Relaxed crystal structures

Li4CaP2 (R-3m), relaxed in HSE06:
{"group": "R-3m", "cell": {"a": 4.206, "c": 22.54}, "sites": [["Li", "6c", 0, 0, 0.1369], ["Li", "6c", 0, 0, 0.4245], ["Ca", "3a", 0, 0, 0], ["P", "6c", 0, 0, 0.2495]]}

CaMgZnP2 (P3m1), relaxed in HSE06:
{"group": "P3m1", "cell": {"a": 4.131, "c": 6.886}, "sites": [["Ca", "1a", 0, 0, 0], ["Mg", "1b", "1/3", "2/3", 0.6279], ["P", "1b", "1/3", "2/3", 0.2558], ["Zn", "1c", "2/3", "1/3", 0.3659], ["P", "1c", "2/3", "1/3", 0.7421]]}

Li2CaCu2P2 (R-3m), relaxed in HSE06:
{"group": "R-3m", "cell": {"a": 4.044, "c": 23.114}, "sites": [["Li", "6c", 0, 0, 0.1375], ["Cu", "6c", 0, 0, 0.4234], ["Ca", "3a", 0, 0, 0], ["P", "6c", 0, 0, 0.2489]]}

CaZnPH (P3m1), relaxed in r2SCAN:
{"group": "P3m1", "cell": {"a": 3.984, "c": 4.604}, "sites": [["Ca", "1a", 0, 0, 0], ["P", "1b", "1/3", "2/3", 0.4169], ["Zn", "1c", "2/3", "1/3", 0.5375], ["H", "1c", "2/3", "1/3", 0.9076]]}

CaBePH (P63mc), relaxed in r2SCAN:
{"group": "P6_3mc", "cell": {"a": 3.74, "c": 9.137}, "sites": [["Ca", "2a", 0, 0, 0], ["P", "2b", "1/3", "2/3", 0.236], ["Be", "2b", "2/3", "1/3", 0.2783], ["H", "2b", "2/3", "1/3", 0.4368]]}

CaMgPH (P3m1), relaxed in r2SCAN:
{"group": "P3m1", "cell": {"a": 4.109, "c": 5.176}, "sites": [["Ca", "1a", 0, 0, 0], ["P", "1b", "1/3", "2/3", 0.3302], ["Mg", "1c", "2/3", "1/3", 0.4855], ["H", "1c", "2/3", "1/3", 0.8499]]}

CaZnPH (P3m1), relaxed in HSE06:
{"group": "P3m1", "cell": {"a": 4.006, "c": 4.633}, "sites": [["Ca", "1a", 0, 0, 0], ["P", "1b", "1/3", "2/3", 0.4113], ["Zn", "1c", "2/3", "1/3", 0.5341], ["H", "1c", "2/3", "1/3", 0.907]]}
